Relaxed structures: amorphous SiO2/HfO2 with an oxide layer of 75% B and 25% Ac

Each slab has the added oxide between SiO2 below and HfO2 above. Learned potentials melted, quenched and relaxed it. DFT then relaxed only its middle, for up to 12 steps.

A slab (Ac2B6Hf24O108Si24), relaxed in r2SCAN:
164
Lattice="10.5 0 0 0 10.5 0 0 0 29" pbc="T T F"
O 4.413 2.258 5.252
O 3.94 5.146 5.302
O 2.058 3.404 5.44
O 4.41 7.723 5.556
O 5.436 10.142 5.643
O 2.868 0.084 5.712
O 1.858 6.798 5.711
Si 3.628 3.621 5.785
O 9.622 7.086 5.76
O 0.536 1.276 5.949
O 7.02 7.79 5.917
Si 4.308 0.776 6
Si 3.434 6.524 6.038
O 0.703 9.109 6.13
Si 5.616 8.594 6.207
O 10.113 3.799 6.281
Si 0.883 2.815 6.37
O 7.891 5.193 6.39
Si 0.564 7.515 6.388
Si 1.424 10.497 6.449
Si 8.194 6.815 6.511
O 8.135 2.381 7.102
Si 8.693 3.921 7.054
O 3.928 3.719 7.374
O 4.317 1.161 7.592
O 3.536 6.479 7.647
O 5.439 8.671 7.824
O 1.507 2.741 7.886
O 0.491 7.145 7.984
O 1.609 0.13 8.071
O 6.822 0.281 8.12
O 8.406 7.182 8.092
Si 4.563 2.6 8.329
Si 7.302 1.797 8.386
O 6.127 2.892 8.427
O 8.848 4.271 8.615
Si 1.221 1.483 8.873
Si 2.53 6.324 8.912
O 10.128 1.48 9.023
Si 9.74 7.282 9.03
Si 6.03 9.64 8.974
O 2.053 5.016 9.505
O 9.856 8.738 9.712
O 4.067 2.771 9.824
O 2.502 7.69 9.787
O 7.842 1.726 9.931
O 4.832 10.2 9.919
O 7.001 8.808 9.976
Si 8.949 4.65 10.177
O 9.75 6.098 10.152
O 1.846 1.676 10.357
Si 9.383 1.765 10.425
O 7.492 4.984 10.825
O 9.624 3.329 10.902
Si 3.158 2.36 11.07
Si 9.96 9.324 11.234
O 9.854 0.458 11.302
Si 2.313 7.918 11.391
Si 4.526 10.19 11.53
Si 7.069 8.649 11.592
O 0.875 8.64 11.761
O 3.926 1.151 11.861
O 5.007 5.188 11.917
O 3.495 8.944 11.864
O 2.901 3.647 12.041
O 8.623 8.823 12.035
Si 6.587 5.541 12.054
O 6.576 7.186 12.083
O 2.674 6.513 12.157
O 5.968 9.718 12.191
Si 3.5 5.083 12.581
O 7.193 5.006 13.433
O 8.611 3.139 13.72
O 9.495 0.944 14.088
B 8.066 4.308 14.238
O 3.566 5.244 14.179
O 3.984 10.255 14.236
B 8.925 2.083 14.547
Ac 4.31 7.867 14.469
B 5.178 0.142 14.705
B 9.959 10.38 14.865
O 5.676 1.385 14.973
O 6.027 9.563 15.023
O 9.159 9.335 15.178
O 0.777 10.471 15.238
O 6.388 7.066 15.37
O 8.321 4.754 15.495
O 1.892 8.365 15.685
O 8.62 2.198 15.882
B 1.709 9.769 15.915
Hf 7.505 8.821 16.118
O 0.641 4.696 16.34
Hf 6.597 1.904 16.636
O 5.942 3.751 16.568
Ac 2.976 4.422 16.58
Hf 6.766 5.618 16.726
O 2.534 10.316 16.841
B 1.521 7.687 16.868
Hf 9.758 3.67 17.09
O 7.448 10.478 17.262
O 0.666 2.218 17.413
O 2.3 6.684 17.373
O 7.818 7.332 17.4
O 4.945 5.995 17.614
O 0.568 8.163 17.702
O 4.945 1.397 17.834
O 5.169 8.808 18.093
O 8.25 5.011 18.214
O 8.076 2.292 18.296
Hf 3.768 10.182 18.346
O 2.953 3.4 18.894
Hf 8.204 0.338 19.147
Hf 4.671 7.185 19.189
O 8.769 8.995 19.244
Hf 1.115 2.304 19.285
O 10.202 3.715 19.274
Hf 8.368 7.137 19.308
Hf 1.443 7.315 19.371
O 2.933 8.681 19.394
Hf 4.66 2.542 19.481
Hf 8.107 3.639 19.726
O 6.167 3.787 19.715
O 3.075 0.988 19.824
O 10.042 0.989 19.884
O 3.001 6.149 19.897
O 10.136 6.41 19.907
O 6.5 6.582 19.904
O 6.463 0.859 19.968
O 1.251 2.271 21.529
O 4.752 2.269 21.527
O 8.253 2.269 21.527
O 1.251 7.522 21.537
O 4.751 7.52 21.532
O 8.256 7.519 21.535
O 1.254 4.996 21.729
O 4.752 4.995 21.728
O 8.255 4.994 21.727
O 1.254 10.244 21.726
O 4.754 10.243 21.724
O 8.257 10.242 21.727
Hf 3.004 0.858 22.012
Hf 6.506 0.857 22.011
Hf 10.005 0.858 22.014
Hf 3.003 6.11 22.02
Hf 6.504 6.108 22.018
Hf 10.004 6.11 22.021
Hf 1.253 3.522 23.115
Hf 4.753 3.52 23.113
Hf 8.254 3.52 23.113
Hf 1.254 8.775 23.119
Hf 4.754 8.773 23.116
Hf 8.256 8.772 23.117
O 3.006 2.228 23.483
O 6.503 2.228 23.481
O 10.001 2.226 23.486
O 3.002 4.668 23.543
O 6.503 4.668 23.541
O 10.004 4.667 23.543
O 3.009 7.479 23.491
O 6.501 7.48 23.486
O 10.002 7.477 23.495
O 3.003 9.921 23.539
O 6.505 9.92 23.538
O 10.006 9.919 23.542

A slab (Ac2B6Hf24O108Si24), relaxed in r2SCAN:
164
Lattice="10.5 0 0 0 10.5 0 0 0 29" pbc="T T F"
O 0.461 9.756 5.208
O 0.655 1.933 5.314
O 9.621 7.134 5.404
O 3.019 0.403 5.641
O 9.746 4.379 5.707
Si 1.363 0.512 5.818
Si 9.87 8.713 5.902
O 8.379 9.39 5.892
Si 10.28 2.947 6.298
O 5.738 10.232 6.321
Si 9.252 5.818 6.351
Si 4.124 10.233 6.699
O 8.962 2.128 6.837
O 7.651 5.815 6.757
O 4.944 6.432 6.835
O 3.642 8.702 6.759
Si 7.14 9.61 6.949
O 2.16 6.698 7.298
O 1.25 0.537 7.434
O 0.056 8.493 7.355
Si 6.43 6.566 7.549
Si 3.674 7.267 7.47
O 0.745 3.134 7.614
O 6.796 8.162 7.612
O 10.139 5.967 7.708
Si 0.728 7.141 7.95
O 7.773 0.113 8.062
O 4.055 0.388 8.192
Si 8.644 1.46 8.288
Si 0.999 1.764 8.471
O 10.091 1.211 9.015
O 6.143 5.999 9.071
O 3.961 7.389 9.065
O 2.234 1.763 9.493
O 0.733 7.468 9.496
Si 3.587 0.858 9.639
O 8.063 2.186 9.682
Si 5.053 6.757 10.098
O 4.766 1.721 10.328
O 3.417 10.043 10.556
O 10.316 3.236 10.733
O 1.381 5.356 10.877
Si 9.135 2.129 10.965
O 4.237 5.679 11.019
Si 1.047 6.93 10.957
O 5.629 7.979 11.026
O 9.703 0.649 11.401
O 2.309 7.807 11.387
Si 0.864 4.042 11.677
O 8.017 8.578 11.712
Si 5.288 1.484 11.848
Si 2.784 9.27 11.809
O 2.086 2.982 11.907
O 10.287 7.242 11.922
O 6.053 0.043 11.976
Si 6.446 8.919 12.12
O 6.095 2.835 12.247
O 1.518 10.14 12.242
O 8.514 2.546 12.418
B 3.234 2.898 12.59
Si 4.129 5.552 12.648
Si 0.089 0.176 12.653
Si 9.167 8.064 12.725
O 3.911 1.693 12.768
O 0.256 4.599 13.034
O 3.812 9.013 13.045
O 5.6 5.909 13.091
O 3.764 4.025 13.18
Si 7.311 3.238 13.253
O 9.812 9.427 13.41
O 3.076 6.503 13.46
O 0.402 1.44 13.624
O 7.797 4.757 13.583
O 6.472 8.515 13.68
O 8.762 7.154 14.052
Si 3.477 7.906 14.234
B 9.963 1.887 14.49
Hf 9.575 5.136 14.517
Hf 6.503 6.659 14.649
O 6.923 2.644 14.726
O 2.12 8.541 14.918
O 9.856 3.155 14.981
O 9.047 1.072 15.05
O 4.644 7.525 15.27
O 0.674 5.976 15.572
B 2.076 9.704 15.615
O 5.599 5.183 15.826
Ac 4.578 3 15.868
B 1.859 5.58 15.891
O 3.284 10.359 15.854
Ac 8.812 9.343 15.988
O 0.924 10.261 16.069
O 2.992 5.083 16.196
O 8.568 4.876 16.309
Hf 8.245 2.532 16.38
O 6.988 7.391 16.564
B 3.719 0.144 17.142
O 7.671 0.681 17.114
O 4.911 0.749 17.258
Hf 4.781 6.29 17.322
O 2.558 2.379 17.432
O 6.534 2.904 17.539
O 9.623 7.605 17.48
O 10.015 2.384 17.563
O 3.239 7.525 17.552
Hf 1.024 0.977 17.797
Hf 8.155 6.234 17.842
O 2.844 10.312 18.192
O 4.316 4.475 18.335
O 6.334 5.768 18.546
O 10.196 10.189 18.46
Hf 6.448 0.856 18.69
O 8.441 4.519 19.019
Hf 2.863 3.368 19.131
O 1.205 4.502 19.088
Hf 3.197 8.482 19.227
Hf 10.079 3.457 19.281
Hf 6.369 3.878 19.274
Hf 9.93 8.443 19.271
O 7.504 9.647 19.445
O 5.195 9.722 19.566
O 1.169 1.943 19.689
O 7.825 2.086 19.713
O 4.859 2.27 19.688
O 8.394 7.173 19.739
O 1.263 7.755 19.688
O 4.568 7.192 19.77
B 6.372 9.225 20.052
O 2.929 3.327 21.355
O 6.43 3.328 21.355
O 9.931 3.326 21.358
O 2.932 8.577 21.353
O 6.434 8.579 21.352
O 9.934 8.579 21.351
O 2.931 0.8 21.548
O 6.433 0.802 21.549
O 6.429 6.05 21.55
O 9.931 0.799 21.551
O 2.932 6.051 21.55
O 9.928 6.05 21.552
Hf 1.181 1.914 21.839
Hf 4.682 1.915 21.837
Hf 8.183 1.915 21.84
Hf 1.18 7.164 21.835
Hf 4.681 7.166 21.836
Hf 8.179 7.164 21.838
Hf 2.93 4.578 22.94
Hf 6.428 4.578 22.94
Hf 9.93 4.578 22.941
Hf 2.931 9.828 22.937
Hf 6.432 9.829 22.937
Hf 9.931 9.826 22.939
O 1.181 3.282 23.312
O 4.68 3.282 23.31
O 8.182 3.283 23.312
O 1.18 8.533 23.306
O 4.683 8.534 23.308
O 8.181 8.533 23.308
O 1.181 0.473 23.365
O 4.68 0.474 23.362
O 8.18 0.475 23.367
O 1.18 5.724 23.363
O 4.68 5.724 23.364
O 8.177 5.724 23.366

A slab (Ac2B6Hf24O108Si24), relaxed in r2SCAN:
164
Lattice="10.5 0 0 0 10.5 0 0 0 29" pbc="T T F"
O 3.448 8.718 5.213
O 6.03 9.548 5.343
O 0.634 7.739 5.368
O 8.596 8.468 5.701
O 4.009 0.845 5.809
Si 2.166 7.961 5.939
Si 4.506 9.771 5.924
O 7.993 0.663 5.974
O 9.42 3.087 6.093
Si 7.485 9.611 6.115
O 9.349 5.873 6.184
O 2.666 6.396 6.165
O 3.148 3.468 6.276
Si 9.773 7.464 6.257
O 10.472 0.589 6.359
Si 9.185 1.55 6.652
Si 3.411 1.947 6.872
Si 9.834 4.478 6.898
Si 2.521 4.906 6.873
O 0.948 4.583 7.047
O 1.863 9.152 7.053
Si 1.078 0.036 7.414
O 2.069 1.305 7.53
O 4.611 9.432 7.522
O 7.209 9.273 7.678
O 10.144 7.732 7.834
O 4.399 2.02 8.169
O 3.348 5.159 8.23
O 8.902 1.745 8.252
O 9.188 4.302 8.386
Si 5.838 8.989 8.476
O 0.243 10.16 8.754
O 5.655 7.423 8.865
O 0.759 2.7 9.207
Si 9.627 2.886 9.164
Si 10.383 8.64 9.179
Si 4.481 1.075 9.536
O 5.433 10.184 9.571
Si 3.376 5.007 9.859
O 1.151 7.956 9.88
O 2.888 0.968 10.021
Si 1.942 2.306 10.29
O 3.045 3.488 10.271
Si 5.945 6.667 10.29
O 4.854 5.477 10.367
O 7.492 6.188 10.434
O 9.254 8.72 10.374
O 5.227 1.868 10.74
O 9.168 2.681 10.674
O 2.237 5.816 10.669
Si 1.159 6.91 11.107
O 10.153 6.276 11.321
O 5.668 7.834 11.399
O 9.782 0.406 11.627
Si 8.575 5.927 11.649
O 1.106 2.226 11.686
Si 10.002 1.976 11.9
Si 9.212 9.448 11.853
O 8.455 4.459 12.223
Si 5.12 1.437 12.288
O 7.672 9.457 12.31
O 1.734 7.727 12.396
Si 6.162 8.953 12.424
O 5.322 10.319 12.508
O 3.606 1.591 12.861
O 8.037 6.858 12.896
O 6.199 2.277 13.109
O 10.067 8.825 13.101
O 9.461 2.381 13.347
Si 1.133 8.711 13.553
O 1.692 10.262 13.629
Hf 7.722 3.394 13.725
O 6.701 5.165 14.008
B 7.498 6.244 14.004
O 4.027 6.685 13.975
O 5.875 8.347 13.954
Si 2.779 0.918 14.093
B 4.887 7.555 14.516
O 2.218 2.312 14.838
O 1.429 7.87 14.95
O 3.716 0.172 15.135
O 7.974 6.72 15.242
O 7.567 1.788 15.306
B 2.947 3.393 15.301
O 2.237 4.612 15.274
O 8.68 4.432 15.559
Hf 2.814 6.519 15.585
Ac 5.785 10.384 15.801
O 4.155 3.383 15.949
O 4.655 7.805 15.87
B 8.513 5.737 15.988
B 7.891 2.164 16.525
Ac 0.206 3.935 16.854
O 9.1 1.902 17.199
O 9.127 6.079 17.208
O 3.874 5.846 17.335
O 6.921 2.7 17.381
O 1.362 6.188 17.355
O 6.738 8.879 17.5
O 1.373 1.935 17.617
Hf 5.133 3.996 17.628
O 9.329 9.291 17.585
O 6.401 5.662 17.661
O 1.302 9.288 17.742
Hf 5.19 7.543 17.927
Hf 10.485 7.634 17.945
O 4.247 9.371 17.896
Hf 0.004 0.418 18.061
O 4.548 1.904 18.172
O 9.003 4.031 19.02
B 4.892 0.949 19.095
O 3.735 4.052 19.078
Hf 7.806 5.687 19.108
Hf 2.522 5.751 19.084
Hf 7.866 9.142 19.084
Hf 2.581 2.296 19.186
Hf 7.91 2.402 19.197
Hf 2.748 9.251 19.177
O 8.994 7.439 19.338
O 8.888 0.54 19.375
O 3.715 7.409 19.387
O 6.197 0.65 19.475
O 1.302 4.016 19.502
O 6.462 3.937 19.606
O 1.164 7.456 19.601
O 6.458 7.484 19.613
O 1.209 0.503 19.671
O 3.769 0.531 19.79
O 7.582 2.246 21.263
O 2.332 2.256 21.262
O 2.334 5.744 21.257
O 7.583 5.748 21.26
O 2.334 9.247 21.261
O 7.585 9.242 21.262
O 10.308 5.748 21.45
O 5.057 2.246 21.456
O 10.305 2.251 21.453
O 5.059 5.745 21.453
O 5.058 9.245 21.453
O 10.31 9.251 21.456
Hf 0.922 0.501 21.746
Hf 6.173 0.495 21.747
Hf 0.925 3.999 21.743
Hf 6.173 3.997 21.746
Hf 0.925 7.497 21.741
Hf 6.177 7.495 21.746
Hf 3.588 2.247 22.844
Hf 8.839 2.248 22.846
Hf 3.589 5.745 22.842
Hf 8.842 5.746 22.843
Hf 3.59 9.244 22.844
Hf 8.84 9.246 22.845
O 2.296 0.503 23.215
O 7.545 0.496 23.216
O 2.297 4.003 23.219
O 7.548 4 23.216
O 2.298 7.496 23.213
O 7.549 7.497 23.22
O 4.736 0.494 23.269
O 9.986 0.499 23.271
O 4.739 3.996 23.27
O 9.989 3.998 23.269
O 4.738 7.495 23.27
O 9.99 7.496 23.266

A slab (Ac2B6Hf24O108Si24), relaxed in r2SCAN:
164
Lattice="10.5 0 0 0 10.5 0 0 0 29" pbc="T T F"
O 6.463 9.793 5.301
O 0.962 0.732 5.355
O 8.982 10.395 5.362
O 8.366 7.775 5.539
O 3.79 0.089 5.583
O 9.45 2.54 5.603
O 7.145 3.904 5.682
O 9.337 5.275 5.912
Si 7.912 9.303 5.88
Si 9.97 1.032 5.962
O 4.889 5.607 5.985
O 4.597 8.189 6.029
Si 5.062 9.721 6.139
Si 2.286 0.317 6.219
O 4.737 3.018 6.225
Si 8.681 3.822 6.25
Si 5.747 4.28 6.417
Si 9.066 6.73 6.594
Si 4.341 6.861 6.89
O 0.046 7.358 6.924
O 1.889 9.407 6.931
O 2.49 1.681 7.092
O 2.732 6.909 7.236
Si 3.699 2.698 7.415
Si 1.471 7.931 7.488
O 7.829 9.237 7.514
O 9.979 0.842 7.578
O 5.452 10.163 7.678
O 8.748 3.639 7.87
O 8.011 6.479 7.854
O 3.157 4.156 7.955
O 6.177 4.528 7.968
O 5.326 6.929 8.2
O 4.516 2.015 8.634
O 0.675 4.201 8.594
Si 6.609 5.971 8.574
Si 6.807 9.943 8.569
O 7.671 0.79 8.997
Si 9.276 1.152 9.073
Si 9.67 4.046 9.117
O 0.938 7.697 9.098
Si 2.14 4.133 9.183
O 9.531 5.521 9.771
O 9.45 2.616 9.854
O 2.342 2.678 9.905
O 6.807 8.979 9.882
O 10.119 0.262 10.143
Si 3.916 2.264 10.141
O 2.689 5.335 10.107
Si 10.284 6.987 10.066
O 6.809 5.784 10.164
O 9.004 8.004 10.269
B 7.691 8.214 10.627
O 4.101 0.807 10.797
O 4.395 3.553 11.072
Si 3.651 5.01 11.39
O 0.539 6.622 11.446
Si 0.32 0.549 11.576
O 1.747 10.278 11.578
O 4.782 6.115 11.702
Si 6.443 6.145 11.753
O 7.173 7.657 11.802
Si 3.27 0.12 11.999
O 0.628 2.112 11.97
O 2.525 5.046 12.577
O 4.007 9.324 12.582
Si 1.049 5.771 12.717
O 9.858 10.498 12.765
O 0.018 4.508 13.047
O 3.248 1.343 13.081
O 6.9 5.356 13.054
Si 0.181 2.907 13.303
B 9.22 0.684 13.834
O 9.449 2.078 13.938
O 1.079 6.888 13.863
Si 2.9 2.046 14.447
O 1.429 2.83 14.407
Hf 4.708 9.042 14.405
O 5.623 0.165 14.744
O 8.486 10.462 14.665
O 5.95 7.668 14.802
Ac 8.395 8.06 14.771
O 6.507 2.388 15.004
O 3.77 3.232 15.043
Ac 6.004 4.661 15.385
B 6.148 1.222 15.466
O 2.694 0.927 15.579
O 3.243 5.915 15.554
O 2.997 9.091 15.586
Hf 1.745 7.27 15.71
O 0.099 8.515 15.982
Hf 2.217 4.263 16.105
O 0.638 5.681 16.198
B 2.451 10.249 16.152
O 8.128 6.247 16.704
O 6.067 0.929 16.898
O 8.015 8.911 17.216
O 1.724 10.219 17.292
O 0.672 3.48 17.351
O 8.374 3.685 17.486
O 5.771 3.285 17.606
Hf 9.78 5.08 17.631
B 5.928 1.966 17.803
O 3.132 3.993 17.76
O 2.51 7.322 17.781
Hf 10.013 9.177 17.755
O 9.138 0.547 18.153
O 9.967 7.177 18.301
O 5.872 6.033 18.414
Hf 7.599 7.162 18.494
O 5.932 8.611 18.765
Hf 7.162 10.201 18.787
Hf 4.321 7.201 18.874
B 9.679 1.51 18.968
Hf 7.255 3.683 19.044
O 6.285 1.598 19.09
Hf 1.794 3.448 19.084
O 0.528 1.596 19.212
Hf 2.134 0.092 19.269
O 0.61 5.156 19.294
Hf 1.277 7.056 19.378
O 0.705 9.089 19.416
O 8.346 5.416 19.475
O 3.085 1.851 19.61
O 8.45 8.909 19.636
O 8.763 2.275 19.66
O 3.214 5.792 19.735
O 3.371 8.97 19.657
O 2.007 0.211 21.295
O 7.26 0.217 21.281
O 2.008 3.701 21.302
O 7.26 3.713 21.281
O 2.01 7.199 21.295
O 7.262 7.211 21.279
O 4.53 0.213 21.479
O 9.785 0.213 21.491
O 4.532 3.711 21.485
O 9.786 3.711 21.494
O 4.534 7.209 21.475
O 9.788 7.214 21.486
Hf 3.413 1.961 21.781
Hf 8.669 1.963 21.773
Hf 3.415 5.459 21.78
Hf 8.671 5.463 21.769
Hf 3.417 8.959 21.772
Hf 8.672 8.963 21.77
Hf 0.753 0.209 22.882
Hf 6.001 0.214 22.864
Hf 0.751 3.708 22.886
Hf 6.004 3.714 22.866
Hf 0.752 7.208 22.88
Hf 6.003 7.213 22.861
O 7.291 1.967 23.238
O 7.292 5.467 23.233
O 2.044 8.954 23.243
O 7.291 8.964 23.231
O 2.044 1.954 23.259
O 4.852 1.963 23.3
O 10.1 1.96 23.31
O 2.043 5.458 23.254
O 4.853 5.466 23.3
O 10.1 5.463 23.306
O 4.853 8.963 23.294
O 10.101 8.961 23.308

A slab (Ac2B6Hf24O108Si24), relaxed in r2SCAN:
164
Lattice="10.5 0 0 0 10.5 0 0 0 29" pbc="T T F"
O 3.967 4.629 5.156
O 3.258 1.998 5.391
O 1.226 3.705 5.447
O 4.621 7.228 5.489
Si 2.859 3.557 5.751
O 6.643 5.344 5.819
Si 5.016 5.669 5.903
O 9.648 1.973 6.22
O 9.304 4.615 6.199
O 6.356 9.007 6.154
O 3.869 9.921 6.208
O 8.404 7.239 6.257
Si 10.417 3.417 6.43
Si 4.815 8.59 6.423
O 8.76 9.915 6.38
Si 3.644 0.997 6.638
Si 8.084 5.656 6.584
Si 7.81 8.662 6.785
Si 8.967 0.831 7.168
O 5.014 1.647 7.227
O 2.965 3.715 7.362
O 4.716 5.544 7.481
O 7.546 1.38 7.726
O 2.458 1.23 7.78
O 0.539 3.223 7.949
O 4.599 8.04 7.952
O 2.336 6.853 8.136
O 8.011 5.58 8.212
Si 2.073 2.758 8.315
Si 6.07 1.26 8.374
Si 3.93 6.607 8.379
O 7.625 8.585 8.419
O 9.85 0.458 8.463
O 5.637 10.237 8.742
O 10.43 6.488 8.936
O 0.984 8.976 9.028
Si 1.254 7.382 9.22
Si 9.054 5.772 9.446
O 5.818 2.413 9.464
Si 6.511 9.011 9.564
Si 0.164 10.227 9.647
O 2.497 3.189 9.806
O 4.01 5.943 9.822
O 5.974 7.533 10.007
O 9.149 4.291 10.105
O 0.93 0.987 10.357
O 6.174 4.912 10.661
Si 5.32 6.275 10.721
O 8.582 6.713 10.676
O 1.91 7.232 10.7
Si 5.931 3.287 10.804
O 9.886 9.532 10.917
O 6.86 9.553 11.079
Si 2.933 3.466 11.342
O 7.303 2.717 11.455
Si 8.651 3.63 11.516
O 4.51 3.164 11.574
Si 0.687 1.729 11.804
Si 2.836 6.54 11.848
O 9.914 2.706 11.876
O 2.531 4.947 11.866
O 4.489 6.727 12.046
O 2.05 2.456 12.229
Si 8.584 6.38 12.27
O 8.132 4.827 12.5
Si 9.983 9.748 12.527
Si 7.164 9.166 12.684
O 7.603 7.559 12.825
O 0.415 0.541 12.861
O 10.043 6.246 12.931
O 8.483 10.074 13.036
O 2.372 7.334 13.175
O 0.091 8.722 13.575
O 6.124 9.551 13.842
Hf 0.77 6.916 14.274
O 9.932 2.488 14.742
O 4.863 1.282 15.103
O 1.726 2.307 15.149
B 0.587 3.046 15.171
O 5.795 6.382 15.311
Ac 3.833 8.072 15.261
O 2.221 5.964 15.362
Hf 6.536 0.323 15.643
O 7.67 1.903 15.575
B 6.835 5.754 15.588
Ac 0.031 0.144 15.665
O 2.495 10.172 15.83
O 0.361 4.23 15.874
O 7.917 5.141 15.86
O 0.552 8.041 15.957
Hf 3.28 1.443 16.136
Hf 8.781 3.244 16.382
O 8.299 9.813 16.475
O 5.501 9.256 16.555
Hf 1.887 4.96 17.113
B 0.75 7.609 17.236
O 2.934 3.242 17.282
B 5.587 8.32 17.538
O 6.008 1.067 17.63
O 9.949 2.152 17.569
O 1.962 7.112 17.628
O 4.455 7.579 17.737
O 7.458 3.331 18.049
O 10.117 7.545 18.012
O 6.814 8.098 18.136
O 3.678 1.03 18.185
Hf 8.751 9.183 18.299
O 0.024 10.195 18.306
B 4.968 0.561 18.452
O 0.461 4.983 18.473
B 7.303 4.531 18.662
O 6.096 5.17 18.702
O 3.124 5.007 19.037
Hf 3.271 2.922 19.276
O 8.32 5.291 19.281
O 8.309 0.199 19.447
Hf 10.165 1.4 19.419
Hf 3.23 6.919 19.426
O 5.407 0.035 19.587
Hf 6.851 1.629 19.555
Hf 10.17 6.3 19.656
Hf 6.755 6.765 19.683
O 1.461 2.408 19.963
O 5.104 2.732 20.043
O 8.577 7.767 20.037
O 1.421 7.444 20.116
O 8.612 2.543 20.155
O 4.991 7.562 20.175
O 3.272 1.269 21.735
O 6.769 1.271 21.733
O 10.267 1.269 21.73
O 3.271 6.519 21.733
O 6.765 6.52 21.735
O 10.27 6.518 21.73
O 3.273 3.796 21.926
O 6.766 3.797 21.927
O 10.271 3.794 21.925
O 3.272 9.046 21.926
O 6.768 9.048 21.925
O 10.27 9.046 21.925
Hf 1.522 2.68 22.213
Hf 5.019 2.679 22.217
Hf 8.518 2.68 22.215
Hf 1.52 7.932 22.212
Hf 5.02 7.929 22.216
Hf 8.519 7.931 22.215
Hf 3.272 0.015 23.317
Hf 6.77 0.017 23.317
Hf 10.271 0.019 23.315
Hf 3.272 5.266 23.317
Hf 6.769 5.265 23.319
Hf 10.271 5.266 23.314
O 1.516 1.312 23.687
O 5.024 1.31 23.693
O 8.522 1.31 23.69
O 1.523 4.118 23.741
O 5.018 4.116 23.748
O 8.519 4.116 23.741
O 1.517 6.56 23.684
O 5.02 6.559 23.691
O 8.521 6.557 23.685
O 1.522 9.37 23.738
O 5.021 9.367 23.744
O 8.519 9.368 23.741

A slab (Ac2B6Hf24O108Si24), relaxed in r2SCAN:
164
Lattice="10.5 0 0 0 10.5 0 0 0 29" pbc="T T F"
O 2.502 4.258 5.133
O 5.231 5.897 5.355
O 10.445 3.09 5.551
Si 3.899 4.96 5.782
O 7.493 2.953 5.976
O 7.966 6.501 6.011
Si 1.437 3.488 6.146
O 4.702 3.563 6.11
Si 9.06 3.06 6.491
Si 6.396 6.218 6.499
O 0.376 6.528 6.524
O 2.119 2.193 6.81
O 3.147 6.063 6.755
Si 6.14 3.351 6.859
Si 9.309 6.097 6.894
O 9.16 4.525 7.136
O 6.425 4.864 7.436
Si 1.668 5.991 7.445
O 5.918 7.503 7.354
O 9.197 1.808 7.525
O 1.319 4.409 7.505
O 5.834 2.175 7.928
O 5.696 10.062 8.093
O 3.481 0.656 8.174
O 9.209 6.753 8.342
Si 2.323 1.757 8.362
Si 6.169 8.598 8.514
Si 5.029 0.92 8.593
O 7.749 8.847 8.705
O 0.892 1.212 8.884
O 1.892 6.64 8.925
Si 9.854 1.72 9.007
O 2.949 2.869 9.399
Si 8.874 7.928 9.356
O 9.089 0.497 9.764
O 10.398 8.326 9.828
O 9.745 3.033 9.939
O 5.619 8.13 9.971
O 4.922 1.355 10.175
Si 0.873 7.033 10.184
O 8.133 7.141 10.549
Si 3.809 2.418 10.722
O 10.387 5.826 10.708
O 8.086 4.548 11.166
Si 8.875 5.953 11.315
Si 9.2 0.467 11.389
Si 8.973 3.216 11.354
O 4.55 3.635 11.514
O 1.676 7.355 11.548
O 2.429 9.835 11.493
Si 5.611 8.332 11.606
O 0.242 0.926 11.691
O 8.25 1.819 11.772
O 2.712 1.859 11.778
O 4.147 7.75 12.024
O 5.72 9.843 12.078
Si 1.742 0.644 12.174
Si 2.711 8.405 12.199
O 8.742 9.741 12.237
O 6.652 7.453 12.571
O 9.903 3.525 12.673
O 8.863 6.431 12.88
Si 4.675 3.866 13.11
B 7.838 7.333 13.27
O 6.181 4.356 13.576
O 3.526 4.917 13.614
O 1.625 0.413 13.791
O 2.366 8.653 13.793
O 4.508 2.459 13.906
Ac 7.04 10.246 13.923
Si 9.521 3.112 14.178
O 9.221 1.49 14.426
O 8.135 8.026 14.375
B 2.333 9.916 14.496
O 8.188 3.824 14.726
B 6.813 3.916 14.723
O 3.677 0.115 15.075
O 0.357 3.375 15.05
Si 3.353 5.629 15.071
O 4.22 7.004 15.062
Ac 10.47 7.433 15.104
B 9.789 0.801 15.473
O 1.867 5.856 15.688
O 5.97 8.873 15.75
Hf 4.441 2.109 15.818
B 1.014 2.457 15.836
O 6.106 3.508 15.832
O 1.936 9.611 15.923
O 9.207 10.142 15.887
Si 5.301 7.476 16.142
O 0.343 1.285 16.195
O 2.323 2.632 16.184
O 3.983 4.653 16.234
O 6.041 0.916 16.258
B 3.073 10.266 16.286
O 9.441 5.81 16.405
O 6.214 6.247 16.611
O 3.708 0.214 17.435
O 4.544 8.094 17.526
Hf 5.701 9.958 17.536
Hf 2.378 4.349 17.64
O 0.165 8.363 17.593
Hf 5.647 4.66 17.724
O 4.265 2.929 17.818
O 0.471 3.326 17.771
O 7.536 8.981 17.94
Hf 9.334 9.77 17.903
O 7.605 3.82 17.988
Hf 9.5 4.787 17.965
O 1.011 5.686 18.453
O 3.779 5.5 18.586
O 9.278 1.042 18.826
O 5.909 0.928 19.049
O 6.09 6.153 19.216
O 9.098 6.284 19.264
Hf 0.512 7.393 19.291
O 2.09 0.86 19.408
Hf 3.884 1.756 19.383
Hf 0.549 2.103 19.365
Hf 7.464 2.356 19.359
Hf 4.196 7.277 19.353
Hf 7.492 7.503 19.403
O 2.357 3.36 19.664
O 2.357 8.152 19.738
O 5.811 3.416 19.844
O 5.73 8.671 19.839
O 9.366 8.782 19.825
O 9.329 3.375 19.887
O 0.556 2.22 21.459
O 4.054 2.22 21.46
O 7.556 2.222 21.459
O 0.557 7.47 21.461
O 4.055 7.47 21.462
O 7.559 7.471 21.462
O 0.562 4.747 21.656
O 4.061 4.747 21.656
O 7.561 4.749 21.653
O 0.56 9.996 21.655
O 4.059 9.996 21.656
O 7.56 9.997 21.653
Hf 2.31 3.632 21.945
Hf 5.811 3.633 21.943
Hf 9.31 3.634 21.943
Hf 2.309 8.882 21.947
Hf 5.81 8.884 21.945
Hf 9.309 8.883 21.946
Hf 0.56 0.969 23.043
Hf 4.061 0.969 23.044
Hf 7.561 0.97 23.042
Hf 0.562 6.218 23.046
Hf 4.062 6.217 23.046
Hf 7.562 6.218 23.045
O 2.307 2.262 23.418
O 5.808 2.263 23.415
O 9.307 2.263 23.415
O 2.307 7.512 23.421
O 5.808 7.513 23.417
O 9.31 7.513 23.419
O 2.313 5.07 23.471
O 5.813 5.071 23.469
O 9.311 5.072 23.469
O 2.311 10.321 23.47
O 5.812 10.322 23.468
O 9.31 10.321 23.469
